Relaxed crystal structures

HgAu2GeTe2Se2 (C2), relaxed in r2SCAN+rVV10:
{"group": "C2", "cell": {"a": 13.512, "b": 6.386, "c": 5.462, "beta": 111.35}, "sites": [["Au", "4c", 0.262, 0, 0.2538], ["Hg", "2a", 0, 0.2611, 0], ["Ge", "2b", 0, 0.7794, 0.5], ["Te", "4c", 0.1332, 0.0748, 0.7825], ["Se", "4c", 0.11, 0.5999, 0.3127]]}
